Relaxed structures from a DFT study of the reaction Zr-O + H2O → Zr-OH + H-O of one molecule with one Zr-O bond in amorphous Zr2Al2O7

They can include metastable forms, forms that only their symmetry keeps from distorting, and reference structures, such as a clean host or a free molecule. Many lattices were held, and may come from another functional. Learned potentials proposed many of the starting structures, and made any amorphous part.

A cell of the film with the gas or its products, at a minimum along the reaction's path (20 Al, 2 H, 71 O and 20 Zr atoms), relaxed in r2SCAN+rVV10:
113
Lattice="10.7148 -0.112 -0.1172 -0.1106 10.9551 0.1812 -0.1167 0.1838 10.5795" pbc="T T T"
O 9.475 2.405 0.024
O 7.774 10.514 0.134
O 4.965 0.807 0.167
O 8.859 7.207 0.152
Zr 9.818 0.206 0.374
O 6.912 5.366 0.557
O 1.41 7.561 0.553
Zr 3.09 0.267 0.948
O 9.519 5.002 0.91
O 3.668 9.029 0.993
O 0.882 3.31 1.278
Al 5.335 5.046 1.344
O 2.788 5.23 1.266
O 1.039 0.052 1.504
Al 8.214 6.158 1.515
O 7.608 3.033 1.569
O 4.8 6.667 1.664
Zr 5.6 8.502 1.839
O 9.631 9.247 1.884
O 9.324 0.982 2.138
Zr 9.684 3.235 2.105
Zr 2.809 7.128 2.148
O 3.231 2.333 2.402
O 7.439 7.538 2.462
H 0.934 1.136 2.585
Al 0.488 9.642 2.733
Zr 2.145 4.001 2.765
O 5.3 4.232 2.876
O 6.514 9.907 2.952
O 8.176 5.063 3.07
O 3.237 10.879 3.174
O 1.8 8.648 3.254
O 0.624 1.702 3.36
Zr 6.846 3.228 3.447
O 5.759 1.472 3.509
O 0.195 4.44 3.532
Zr 8.426 9.086 3.535
O 4.287 8.126 3.608
Al 3.991 1.442 3.706
O 2.452 5.894 3.773
Al 9.652 0.921 3.932
H 1.368 2.023 4.042
O 9 2.65 4.04
Al 3.136 9.456 4.235
O 10.477 10.112 4.152
Al 6.279 10.936 4.421
Al 8.218 6.007 4.516
O 9.246 7.459 4.569
O 8.113 10.925 4.609
O 1.918 3.006 4.792
O 4.701 10.063 5.039
O 6.546 6.128 5.114
O 7.187 8.775 5.306
Zr -0.046 3.666 5.388
Zr 5.384 7.844 5.446
O 3.804 1.531 5.47
O 10.537 1.143 5.576
O 6.857 3.406 5.566
Al 2.36 6.057 5.573
O 9.305 5.288 5.764
O 2.144 9.844 5.827
O 3.845 4.839 5.894
Al 0.423 10.491 5.935
O 6.428 0.625 5.996
O 1.086 7.338 6.091
O 3.464 7.462 6.114
Al 10.075 7.269 6.188
O 1.317 4.789 6.354
Zr 5.73 4.835 6.605
Zr 2.883 3.137 6.654
O 9.869 9.135 6.668
O 9.306 3.032 7.049
Al 2.254 8.399 7.041
Zr 7.562 9.927 6.974
Zr 4.393 10.974 6.987
O 5.546 9.162 7.065
Zr 7.197 2.187 7.246
Al 10.264 1.442 7.397
O 8.643 0.642 7.541
O 5.171 2.972 7.469
Al 9.041 4.895 7.511
O 5.606 6.635 7.486
O 1.112 2.545 7.73
O 0.692 10.927 7.729
O 9.65 6.652 7.841
O 3.343 1.302 7.985
O 7.35 4.471 8.027
O 6.005 0.269 8.316
O 3.463 9.226 8.266
Al -0.108 9.518 8.434
O 7.509 8.65 8.46
O 3.169 4.145 8.556
O 1.15 8.289 8.594
Al 1.779 0.944 8.811
Zr 5.244 8.076 8.775
O 9.634 4.585 9.152
O 0.028 1.306 9.411
Zr 4.373 2.692 9.416
O 6.743 2.381 9.488
O 3.551 7.094 9.626
O 1.247 5.323 9.735
O 9.707 9.579 9.744
Zr 10.475 6.597 9.845
Zr 0.499 3.378 9.889
Al 6.411 0.67 9.977
Al 3.037 5.385 9.951
Al 2.45 8.697 9.958
O 2.026 10.48 10.042
Al 8.031 8.924 10.136
O 2.417 2.083 10.197
Zr 7.852 4.024 10.208
O 4.558 4.383 10.527
O 6.192 8.609 10.534

A cell of the film with the gas or its products, at a minimum along the reaction's path (20 Al, 2 H, 71 O and 20 Zr atoms), relaxed in r2SCAN+rVV10:
113
Lattice="10.7148 -0.112 -0.1172 -0.1106 10.9551 0.1812 -0.1167 0.1838 10.5795" pbc="T T T"
O 9.48 2.393 0.027
O 8.855 7.194 0.148
O 7.772 10.487 0.121
O 4.968 0.797 0.177
Zr 9.816 0.184 0.375
O 1.414 7.553 0.547
O 6.911 5.362 0.559
Zr 3.079 0.249 0.945
O 9.516 4.988 0.917
O 3.669 9.025 0.989
O 0.887 3.344 1.236
Al 5.334 5.047 1.345
O 2.789 5.229 1.256
O 1.033 0.044 1.479
Al 8.216 6.15 1.52
O 7.614 3.026 1.572
O 4.799 6.669 1.66
Zr 5.608 8.502 1.836
O 9.654 9.216 1.888
O 9.252 0.924 2.128
Zr 9.699 3.196 2.104
Zr 2.811 7.125 2.147
O 3.236 2.352 2.436
O 7.443 7.541 2.461
H 0.865 1.248 2.577
Zr 2.117 3.993 2.733
Al 0.503 9.653 2.731
O 5.306 4.237 2.876
O 6.525 9.912 2.948
O 8.162 5.069 3.075
O 3.24 10.879 3.168
O 0.544 1.834 3.305
O 1.807 8.647 3.253
Zr 6.852 3.235 3.447
O 5.771 1.47 3.514
O 0.175 4.463 3.537
Zr 8.437 9.099 3.524
O 4.294 8.128 3.604
Al 4.009 1.431 3.708
O 2.45 5.879 3.763
Al 9.671 0.929 3.913
O 8.972 2.647 4.039
O 10.503 10.143 4.143
Al 3.142 9.457 4.232
H 1.563 2.174 4.307
Al 6.295 10.936 4.422
Al 8.211 6.023 4.511
O 9.249 7.466 4.572
O 8.132 10.919 4.633
O 1.901 2.991 4.813
O 4.703 10.072 5.032
O 6.539 6.127 5.113
Zr 10.613 3.565 5.256
O 7.185 8.774 5.294
Zr 5.385 7.843 5.441
O 3.787 1.535 5.472
O 10.55 1.162 5.574
O 6.85 3.398 5.575
Al 2.357 6.046 5.561
O 9.281 5.279 5.761
O 2.15 9.839 5.825
O 3.84 4.823 5.896
Al 0.434 10.505 5.93
O 6.426 0.624 5.999
O 1.087 7.324 6.088
O 3.463 7.451 6.102
Al 10.078 7.282 6.188
O 1.318 4.761 6.324
Zr 5.731 4.83 6.604
Zr 2.893 3.141 6.703
O 9.88 9.14 6.661
Al 2.257 8.389 7.033
Zr 7.567 9.926 6.959
Zr 4.39 10.969 6.986
O 9.301 3.033 7.057
O 5.548 9.163 7.058
Zr 7.191 2.181 7.253
Al 10.265 1.441 7.395
O 8.644 0.639 7.536
O 5.163 2.973 7.484
Al 9.026 4.901 7.515
O 5.604 6.632 7.479
O 0.698 10.931 7.723
O 1.114 2.545 7.75
O 9.646 6.651 7.833
O 3.345 1.3 7.993
O 7.34 4.469 8.031
O 5.996 0.272 8.318
O 3.466 9.219 8.256
O 7.508 8.643 8.446
Al -0.099 9.52 8.429
O 3.162 4.132 8.57
O 1.154 8.284 8.584
Al 1.779 0.939 8.817
Zr 5.246 8.073 8.767
O 9.626 4.587 9.152
O 0.024 1.295 9.409
Zr 4.382 2.678 9.44
O 6.744 2.372 9.497
O 3.553 7.088 9.62
O 1.243 5.329 9.714
O 9.709 9.557 9.738
Zr 10.476 6.599 9.844
Zr 0.487 3.379 9.86
Al 6.413 0.658 9.981
Al 3.031 5.383 9.953
Al 2.453 8.685 9.951
O 2.027 10.466 10.031
Al 8.028 8.906 10.122
O 2.424 2.068 10.207
Zr 7.854 4.019 10.222
O 4.558 4.378 10.529
O 6.191 8.59 10.528

A cell of the film after the reaction (20 Al, 2 H, 71 O and 20 Zr atoms), relaxed in r2SCAN+rVV10:
113
Lattice="10.7148 -0.112 -0.1172 -0.1106 10.9551 0.1812 -0.1167 0.1838 10.5795" pbc="T T T"
O 9.421 2.407 0.014
O 4.902 0.786 0.124
O 8.827 7.265 0.179
O 7.765 10.585 0.187
Zr 9.843 0.271 0.39
O 6.903 5.362 0.523
O 1.337 7.533 0.532
O 9.501 5.044 0.858
Zr 2.987 0.354 1.01
O 3.582 8.992 0.995
O 2.72 5.178 1.236
O 0.803 3.246 1.289
Al 5.325 5.06 1.293
Al 8.177 6.177 1.495
O 7.561 2.992 1.564
O 4.73 6.653 1.599
O 0.884 10.911 1.579
Zr 5.48 8.504 1.814
O 9.524 9.339 1.93
O 3.179 2.21 2.111
Zr 9.637 3.323 2.099
Zr 2.732 7.101 2.12
O 9.644 1.16 2.208
O 7.364 7.519 2.463
Zr 2.102 3.925 2.747
Al 0.431 9.686 2.736
O 5.373 4.309 2.855
O 8.192 5.047 3.035
O 6.383 9.874 2.956
O 1.702 8.617 3.248
O 3.1 10.913 3.248
Zr 6.816 3.153 3.44
O 5.598 1.498 3.549
O 0.175 4.436 3.534
Zr 8.312 9.045 3.53
O 4.214 8.108 3.576
Al 3.799 1.587 3.709
O 2.47 5.866 3.731
Al 9.553 0.89 3.952
O 1.119 2.302 4.047
O 8.937 2.644 4.038
H 4.238 3.977 4.036
O 10.453 10.199 4.149
Al 3.045 9.432 4.238
O 8.084 0.004 4.278
O 3.526 3.354 4.33
H 1.518 1.485 4.378
Al 6.128 10.934 4.4
Al 8.222 5.965 4.502
O 9.224 7.437 4.575
O 4.624 9.998 5.05
O 6.551 6.125 5.108
Zr 10.546 3.39 5.248
O 7.16 8.784 5.335
Zr 5.34 7.846 5.42
O 3.433 1.301 5.512
O 6.817 3.391 5.548
Al 2.395 6.019 5.519
O 10.373 1.075 5.588
O 9.3 5.22 5.752
O 2.019 9.733 5.833
O 1.473 4.493 5.934
O 6.325 0.614 5.976
Al 0.347 10.445 5.955
O 3.874 5.029 6.119
O 3.427 7.511 6.053
O 1.072 7.127 6.192
Al 10.052 7.23 6.195
Zr 2.952 3.13 6.615
Zr 5.772 4.88 6.635
O 9.864 9.087 6.667
O 9.247 3.003 7.043
Zr 7.471 9.919 7.019
Zr 4.286 10.898 6.998
Al 2.197 8.329 7.053
O 5.498 9.137 7.072
Zr 7.116 2.147 7.232
Al 10.209 1.42 7.409
O 5.114 2.975 7.425
O 8.576 0.63 7.544
O 1.087 2.517 7.548
Al 9.004 4.862 7.503
O 5.647 6.672 7.512
O 0.636 10.926 7.72
O 9.577 6.619 7.833
O 3.347 1.3 8.011
O 7.32 4.45 8.04
O 3.412 9.208 8.244
O 5.999 0.229 8.297
Al -0.144 9.52 8.45
O 3.086 4.096 8.541
O 7.493 8.67 8.501
O 1.095 8.279 8.6
Al 1.755 0.941 8.776
Zr 5.2 8.077 8.796
O 9.601 4.55 9.133
O -0.007 1.355 9.36
Zr 4.32 2.672 9.418
O 6.676 2.37 9.463
O 3.498 7.084 9.596
O 1.2 5.324 9.695
Zr 10.412 6.579 9.847
O 9.676 9.641 9.757
Zr 0.49 3.38 9.905
Al 2.991 5.375 9.931
Al 6.36 0.649 9.972
Al 2.386 8.724 9.973
O 2.009 10.503 10.001
O 2.327 2.117 10.141
Zr 7.812 3.989 10.177
Al 8.007 8.991 10.18
O 4.533 4.4 10.483
O 6.148 8.686 10.536

A cell of the film after the reaction (20 Al, 2 H, 71 O and 20 Zr atoms), relaxed in r2SCAN+rVV10:
113
Lattice="10.6867 0.0143 -0.0203 0.0135 10.9245 -0.0034 -0.0197 -0.003 10.4677" pbc="T T T"
O 8.645 0.414 0.13
O 5.776 2.508 0.132
Al 4.035 2.854 0.183
Zr 2.845 7.676 0.331
O 5.874 10.454 0.28
O 7.683 4.356 0.394
O 0.507 0.946 0.586
O 1.821 5.631 0.806
O 9.569 6.233 0.783
Al 9.432 4.414 1.12
O 2.762 2.978 1.44
O 4.868 4.435 1.389
Zr 5.445 6.386 1.619
O 2.015 10.032 1.609
O 7.67 9.665 1.749
O 4.439 8.186 1.83
Zr 6.809 3.066 1.889
Zr 8.794 7.896 1.889
O 10.13 9.534 1.946
O 8.942 2.808 2.029
Zr 9.129 0.482 2.11
Al 6.153 10.585 2.07
Zr 2.013 1.193 2.155
O 7.098 1.117 2.302
O 7.273 6.467 2.327
O 2.013 7.572 2.255
Al 1.052 5.976 2.509
O 10.514 4.616 2.584
Al 0.924 8.92 2.644
O 3.922 0.337 2.812
O 0.164 1.466 3.11
Zr 3.665 4.034 3.098
O 5.283 2.628 3.239
O 10.513 7.341 3.248
O 4.597 5.923 3.416
Zr 3.686 9.265 3.401
Al 10.222 3.126 3.556
O 5.838 9.82 3.619
O 7.17 4.327 3.652
O 2.083 5.234 3.826
O 2.629 2.339 3.871
O 8.058 7.96 3.967
Al 7.438 6.086 4.131
O 8.677 10.649 4.114
O 1.636 9.464 4.155
Zr 4.223 1.388 4.71
Al 7.301 9.526 4.702
O 9.013 2.501 4.827
Al 6.353 3.272 4.857
O 4.204 8.177 5.007
Al 4.524 6.482 5.085
O 0.372 3.788 5.219
O 4.645 3.758 5.193
Zr 9.816 7.701 5.222
Al 9.464 0.815 5.256
O 8.777 5.884 5.426
O 3.482 10.562 5.437
O 6.184 1.55 5.461
O 6.247 6.34 5.474
Al 1.663 5.142 5.603
O 0.535 0.676 5.659
Al 1.647 10.056 5.899
O 0.664 6.549 6.049
O 3.384 5.727 6.177
O 8.304 8.777 6.219
O 6.145 9.812 6.151
O 7.197 3.931 6.284
Zr 9.263 3.972 6.343
O 0.099 9.19 6.374
O 3.27 2.075 6.497
Al 4.304 9.298 6.551
O 8.611 0.376 6.71
Zr 1.298 2.097 6.89
Al 7.001 5.651 6.972
O 2.552 8.793 6.958
Zr 3.962 3.867 7.204
O 1.851 4.154 7.217
Zr 6.598 0.803 7.346
Al 6.834 8.615 7.386
Al 9.345 9.802 7.526
O 10.098 2.655 7.567
O 5.096 8.06 7.62
H 3.03 0.279 7.717
O 2.049 0.194 7.764
Zr 1.129 7.626 7.825
O 5.481 2.54 7.904
O 5.502 5.231 7.994
O 7.393 7.062 7.974
O 4.831 10.799 7.996
O 8.327 4.852 8.16
O 9.807 8.138 8.23
Al 4.52 6.679 8.517
O 7.525 9.899 8.492
O 7.861 1.996 8.715
O 0.196 5.864 8.679
O 10.429 10.803 8.686
O 2.737 6.602 8.815
O 1.37 2.324 9.027
Zr 6.776 3.576 9.076
Zr 9.002 6.621 9.244
O 3.47 3.876 9.32
H 2.165 1.892 9.439
Zr 9.853 1.731 9.495
Zr 1.455 4.564 9.557
Al 4.477 10.736 9.72
O 3.359 9.412 9.835
O 1.088 8.445 9.892
Zr 1.469 10.423 9.881
O 4.772 6.804 10.238
O 3.342 1.099 10.289
O 10.365 3.679 10.275
Al 7.565 9.883 10.32
O 8.104 8.146 10.394

A cell of the film with the gas or its products, at a minimum along the reaction's path (20 Al, 2 H, 71 O and 20 Zr atoms), relaxed in r2SCAN+rVV10:
113
Lattice="10.7148 -0.112 -0.1172 -0.1106 10.9551 0.1812 -0.1167 0.1838 10.5795" pbc="T T T"
O 4.755 0.513 0.138
O 7.835 10.773 0.117
O 9.594 2.454 0.248
O 8.799 7.309 0.186
Zr 9.956 0.305 0.485
O 6.933 5.283 0.537
O 1.264 7.575 0.543
O 9.56 5.106 0.903
O 3.503 8.994 1.049
Zr 2.97 0.354 1.051
O 2.698 5.318 1.214
Al 5.331 5.087 1.282
O 0.931 3.336 1.369
Al 8.167 6.187 1.492
O 4.77 6.692 1.605
O 0.903 10.798 1.597
O 7.676 2.963 1.677
Zr 5.456 8.549 1.779
O 9.471 9.412 1.874
Zr 2.716 7.147 2.122
O 3.262 2.25 2.157
Zr 9.698 3.382 2.189
O 9.947 1.23 2.308
O 7.331 7.561 2.423
Zr 2.298 3.997 2.718
O 5.213 4.25 2.803
Al 0.379 9.615 2.758
O 6.318 9.893 2.944
O 8.165 5.097 3.07
O 1.671 8.597 3.283
O 2.991 10.951 3.317
Zr 6.716 3.198 3.416
Zr 8.293 9.058 3.517
O 5.5 1.55 3.574
O 0.356 4.391 3.572
O 4.173 8.145 3.588
Al 3.623 1.583 3.824
O 2.546 5.889 3.765
Al 9.569 0.927 3.978
O 8.061 0.088 4.09
O 9.051 2.689 4.107
Al 6.213 0.033 4.182
Al 3.02 9.461 4.242
O 10.35 10.072 4.166
O 2.296 2.845 4.52
Al 8.242 5.957 4.577
O 9.219 7.45 4.565
O 4.628 9.995 5.071
O 6.599 6.205 5.28
Zr 5.337 7.915 5.319
O 7.177 8.835 5.279
Zr 0.125 3.551 5.356
O 0.045 1.26 5.461
O 6.874 3.468 5.484
O 3.814 1.371 5.615
Al 2.48 5.992 5.557
O 9.421 5.28 5.763
O 2.076 9.703 5.82
O 6.428 0.537 5.938
O 3.974 4.793 5.862
Al 0.415 10.391 5.891
O 1.16 7.199 6.134
O 1.497 4.65 6.236
Al 10.126 7.168 6.184
O 3.576 7.366 6.22
Zr 3.038 3.072 6.618
Zr 5.778 4.875 6.744
O 9.902 9.038 6.672
O 9.466 3 6.888
O 8.806 0.551 7.03
Zr 7.278 2.146 6.977
Zr 7.585 9.835 6.992
Al 2.28 8.328 7.071
O 5.581 9.036 7.072
Zr 4.445 10.915 7.078
Al 10.394 1.404 7.192
O 1.241 2.449 7.534
O 5.272 2.936 7.495
Al 9.125 4.795 7.501
O 0.671 10.928 7.663
O 9.669 6.568 7.872
O 7.442 4.306 7.98
O 5.641 6.403 7.984
O 3.441 1.278 8.082
O 3.478 9.266 8.227
O 6.185 0.314 8.309
Al -0.1 9.53 8.438
O 3.196 4.165 8.498
O 7.544 8.656 8.53
O 1.153 8.311 8.581
Al 1.796 0.96 8.745
Zr 5.225 8.073 8.832
O 8.272 2.011 8.904
H 9.276 1.955 8.922
O 9.634 4.439 9.162
O -0.07 1.445 9.28
H 8.091 1.131 9.353
Zr 4.314 2.725 9.483
O 3.461 7.192 9.641
O 1.232 5.342 9.676
O 9.696 9.722 9.727
Al 3.016 5.464 9.889
Zr 10.383 6.551 9.898
O 6.265 2.458 10.049
Zr 0.588 3.428 9.994
Al 2.347 8.75 9.994
O 1.944 10.521 9.993
Al 6.228 0.612 10.066
O 2.302 2.113 10.172
Zr 7.819 3.83 10.223
Al 8.055 9.066 10.188
O 4.437 4.49 10.517
O 6.149 8.935 10.528

A cell of the film with the gas or its products, at a minimum along the reaction's path (20 Al, 2 H, 71 O and 20 Zr atoms), relaxed in r2SCAN+rVV10:
113
Lattice="10.7148 -0.112 -0.1172 -0.1106 10.9551 0.1812 -0.1167 0.1838 10.5795" pbc="T T T"
O 4.92 0.598 0.125
O 9.471 2.429 0.099
O 8.85 7.27 0.177
Zr 9.925 0.191 0.442
O 7.752 10.507 0.359
O 1.307 7.568 0.531
O 6.876 5.397 0.596
O 9.479 5.058 0.901
Zr 3.071 0.363 1.003
O 3.548 9.025 1.039
O 2.706 5.305 1.214
O 0.857 3.288 1.309
Al 5.257 5.124 1.316
Al 8.18 6.219 1.539
O 0.938 10.874 1.576
O 7.63 3.031 1.669
O 4.746 6.737 1.652
Zr 5.486 8.598 1.744
O 9.596 9.329 1.91
Zr 9.643 3.325 2.146
Zr 2.73 7.153 2.137
O 3.269 2.281 2.151
O 9.825 1.19 2.252
O 7.358 7.587 2.437
Zr 2.237 3.975 2.682
O 5.191 4.285 2.834
Al 0.47 9.689 2.766
O 6.351 9.889 2.982
O 8.148 5.115 3.096
O 1.718 8.625 3.287
O 3.034 10.97 3.287
Zr 6.707 3.25 3.431
O 0.297 4.356 3.53
Zr 8.339 9.061 3.501
O 5.523 1.575 3.575
O 4.189 8.164 3.585
Al 3.634 1.609 3.811
O 2.506 5.875 3.753
Al 9.583 0.917 3.972
O 9.025 2.666 4.087
O 8.103 0.032 4.187
Al 6.23 0.06 4.181
Al 3.059 9.493 4.234
O 10.431 10.155 4.164
O 2.263 2.84 4.502
Al 8.237 5.97 4.598
O 9.259 7.434 4.561
O 4.655 10.019 5.066
Zr 0.066 3.565 5.334
O 6.583 6.178 5.287
Zr 5.35 7.918 5.282
O 7.22 8.744 5.269
O 0.034 1.311 5.503
O 6.881 3.46 5.523
Al 2.48 5.973 5.545
O 3.815 1.388 5.603
O 3.954 4.761 5.834
O 9.409 5.238 5.755
O 2.111 9.716 5.818
O 6.451 0.556 5.943
Al 0.46 10.44 5.902
O 1.185 7.196 6.128
O 1.468 4.635 6.213
Al 10.155 7.198 6.168
O 3.604 7.335 6.218
Zr 3 3.06 6.615
O 9.945 9.055 6.637
Zr 5.739 4.862 6.734
Zr 7.584 9.811 6.927
Zr 7.241 2.153 7.04
O 9.423 2.98 6.958
O 5.59 9.026 7.04
O 8.861 0.49 7.105
Al 2.3 8.323 7.057
Zr 4.443 10.913 7.082
Al 10.404 1.434 7.271
O 5.285 2.919 7.487
Al 9.12 4.799 7.499
O 1.216 2.507 7.648
O 0.706 10.945 7.671
O 9.678 6.583 7.831
O 7.444 4.299 8.02
O 5.674 6.346 8.021
O 3.427 1.297 8.057
O 3.475 9.252 8.205
O 6.125 0.303 8.304
Al -0.104 9.542 8.414
H 8.589 0.84 8.501
O 3.25 4.182 8.46
O 7.569 8.676 8.489
O 1.143 8.31 8.583
Al 1.817 0.958 8.787
Zr 5.22 8.036 8.796
O 8.106 1.556 9.026
O 9.629 4.521 9.176
O 0.008 1.353 9.353
Zr 4.351 2.734 9.476
O 3.458 7.179 9.623
H 8.77 2.077 9.716
O 1.242 5.306 9.657
O 9.672 9.695 9.707
Zr 0.544 3.379 9.926
Al 3.018 5.447 9.871
Zr 10.433 6.57 9.85
Al 6.49 0.791 10.004
O 6.325 2.641 10.018
Al 2.377 8.741 9.981
O 2.027 10.515 10
O 2.366 2.131 10.178
Zr 7.751 4.097 10.224
Al 8.013 8.994 10.186
O 4.446 4.51 10.514
O 6.168 8.618 10.504

A cell of the film with the gas or its products, at a minimum along the reaction's path (20 Al, 2 H, 71 O and 20 Zr atoms), relaxed in r2SCAN+rVV10:
113
Lattice="10.7148 -0.112 -0.1172 -0.1106 10.9551 0.1812 -0.1167 0.1838 10.5795" pbc="T T T"
O 4.86 0.587 0.12
O 9.624 2.434 0.192
O 7.799 10.615 0.206
O 8.808 7.298 0.259
Zr 9.926 0.25 0.454
O 6.912 5.261 0.535
O 1.346 7.694 0.629
O 9.518 5.024 0.728
Zr 3.063 0.313 1.044
O 3.599 8.995 1.068
Al 5.332 5.036 1.278
O 2.618 5.343 1.271
O 0.929 3.337 1.355
Al 8.167 6.117 1.475
O 0.934 10.832 1.583
O 7.715 2.931 1.685
O 4.766 6.633 1.657
Zr 5.521 8.481 1.798
O 9.546 9.351 1.894
O 3.27 2.264 2.217
Zr 9.71 3.338 2.159
Zr 2.784 7.13 2.222
O 9.871 1.181 2.283
O 7.37 7.482 2.456
Zr 2.25 3.971 2.746
Al 0.456 9.626 2.742
O 5.278 4.194 2.803
O 8.291 5.047 3.044
O 6.386 9.846 2.95
O 1.729 8.599 3.322
O 3.05 10.92 3.328
Zr 6.767 3.141 3.427
Zr 8.342 9.002 3.497
O 5.553 1.493 3.566
O 0.327 4.342 3.61
O 4.236 8.088 3.631
Al 3.666 1.553 3.835
O 2.526 5.848 3.819
Al 9.568 0.862 3.97
O 9.063 2.633 4.114
O 10.415 10.065 4.144
Al 3.09 9.426 4.274
Al 6.113 10.92 4.36
O 7.987 10.924 4.396
Al 8.241 5.969 4.521
O 9.302 7.408 4.492
O 2.181 2.779 4.585
O 6.551 6.071 5.089
O 4.66 9.962 5.09
O 7.216 8.646 5.291
Zr 0.145 3.429 5.372
Zr 5.355 7.795 5.45
O -0.016 1.176 5.509
O 6.837 3.362 5.541
O 3.889 1.444 5.622
Al 2.419 5.99 5.601
O 6.437 0.463 5.943
O 9.257 5.414 5.94
O 2.121 9.727 5.856
Al 0.446 10.369 5.876
O 3.906 4.799 5.957
O 1.417 4.642 6.247
O 1.112 7.202 6.188
Al 10.096 7.197 6.158
O 3.477 7.404 6.174
O 9.895 9.033 6.611
Zr 2.969 3.07 6.68
Zr 5.794 4.805 6.653
O 9.316 2.771 6.839
Zr 7.599 9.752 6.926
Zr 7.162 1.982 7.055
Al 2.26 8.329 7.099
O 5.58 9.127 7.107
Zr 4.395 10.911 7.087
O 8.767 0.411 7.216
Al 10.345 1.258 7.257
O 1.115 2.433 7.505
O 5.617 6.637 7.468
O 5.228 3.013 7.595
H 9.494 3.3 7.714
Al 8.903 5.294 7.677
O 0.677 10.848 7.689
O 9.669 6.835 8.021
O 3.35 1.302 8.056
O 7.332 4.641 8.134
O 6.035 0.47 8.312
O 3.491 9.235 8.268
Al -0.153 9.448 8.403
O 7.534 8.632 8.518
O 2.943 4.104 8.613
O 1.176 8.309 8.641
Al 1.759 0.907 8.797
O 9.667 4.176 8.795
Zr 5.236 8.037 8.793
H 8.856 1.62 8.995
O 7.957 1.989 9.006
O -0.079 1.343 9.293
Zr 4.255 2.726 9.545
O 3.477 7.149 9.627
O 1.091 5.428 9.777
O 9.728 9.556 9.758
Zr 0.591 3.419 9.942
Al 6.446 0.882 10.016
Al 2.903 5.472 9.953
Zr 10.493 6.83 10.034
Al 2.448 8.767 10.007
O 2.039 10.505 10.029
O 2.27 2.062 10.216
O 6.153 2.691 10.207
Zr 7.862 3.83 10.186
Al 8.009 9.023 10.198
O 4.336 4.532 10.523
O 6.166 8.655 10.525

A cell of the film after the reaction (20 Al, 2 H, 71 O and 20 Zr atoms), relaxed in r2SCAN+rVV10:
113
Lattice="10.7148 -0.112 -0.1172 -0.1106 10.9551 0.1812 -0.1167 0.1838 10.5795" pbc="T T T"
O 4.868 0.58 0.107
O 9.626 2.431 0.191
O 8.804 7.283 0.245
O 7.794 10.601 0.201
Zr 9.92 0.237 0.463
O 6.902 5.253 0.532
O 1.345 7.673 0.62
O 9.519 5.022 0.74
Zr 3.07 0.272 0.993
O 3.603 8.979 1.04
Al 5.325 5.015 1.288
O 2.609 5.317 1.305
O 0.934 3.305 1.384
Al 8.161 6.109 1.47
O 0.945 10.838 1.588
O 7.722 2.935 1.666
O 4.765 6.62 1.653
Zr 5.528 8.468 1.8
O 9.571 9.33 1.899
Zr 9.713 3.332 2.154
Zr 2.786 7.107 2.222
O 9.855 1.167 2.287
O 3.264 2.278 2.323
O 7.382 7.468 2.458
Al 0.478 9.628 2.744
Zr 2.209 3.963 2.814
O 5.302 4.184 2.82
O 6.436 9.825 2.937
O 8.258 5.037 3.05
O 3.168 10.851 3.239
O 1.748 8.598 3.319
Zr 6.816 3.165 3.431
O 5.682 1.442 3.516
Zr 8.371 8.989 3.494
O 0.254 4.441 3.593
O 4.256 8.07 3.632
Al 3.884 1.433 3.74
O 2.51 5.856 3.841
Al 9.593 0.871 3.987
O 9.051 2.635 4.107
O 10.457 10.08 4.146
Al 3.114 9.408 4.261
Al 6.194 10.875 4.363
O 8.039 10.892 4.433
Al 8.232 5.968 4.522
O 9.294 7.403 4.51
O 1.954 2.897 4.709
O 6.551 6.073 5.103
O 4.68 9.979 5.067
O 7.204 8.662 5.282
Zr 0.081 3.555 5.381
O -0.033 1.195 5.542
O 3.856 1.491 5.52
O 6.836 3.374 5.54
Zr 5.362 7.788 5.458
Al 2.395 6.014 5.622
O 2.154 9.771 5.848
O 6.439 0.478 5.933
O 3.875 4.798 5.939
O 9.262 5.393 5.928
Al 0.462 10.4 5.882
Al 10.094 7.216 6.17
O 1.105 7.267 6.16
O 3.471 7.421 6.171
O 1.36 4.728 6.347
Zr 5.762 4.796 6.648
O 9.888 9.051 6.617
Zr 2.901 3.089 6.65
O 9.296 2.785 6.866
Zr 7.602 9.763 6.927
Zr 4.386 10.931 7.039
Zr 7.156 1.995 7.064
Al 2.263 8.36 7.092
O 5.572 9.141 7.098
O 8.76 0.418 7.24
Al 10.337 1.275 7.258
O 5.602 6.636 7.465
O 1.09 2.464 7.615
O 5.235 2.988 7.566
H 9.474 3.303 7.744
Al 8.89 5.285 7.67
O 0.681 10.86 7.691
O 3.328 1.304 7.997
O 9.662 6.826 8.005
O 7.317 4.628 8.118
O 6.02 0.47 8.299
O 3.492 9.244 8.263
Al -0.149 9.461 8.408
O 7.522 8.629 8.51
O 2.998 4.129 8.58
O 1.175 8.31 8.631
Al 1.753 0.919 8.789
O 9.649 4.195 8.822
Zr 5.23 8.046 8.786
H 8.84 1.587 9.002
O 7.949 1.975 9.022
O -0.09 1.31 9.325
Zr 4.258 2.728 9.505
O 3.475 7.138 9.622
O 1.099 5.398 9.787
O 9.724 9.543 9.761
Al 6.451 0.881 10.001
Zr 0.575 3.396 9.954
Al 2.907 5.457 9.957
Zr 10.491 6.804 10.029
Al 2.446 8.749 9.997
O 2.035 10.497 10.01
O 2.29 2.061 10.208
O 6.142 2.693 10.191
Zr 7.855 3.827 10.189
Al 8.006 9.009 10.189
O 4.317 4.501 10.548
O 6.166 8.638 10.526
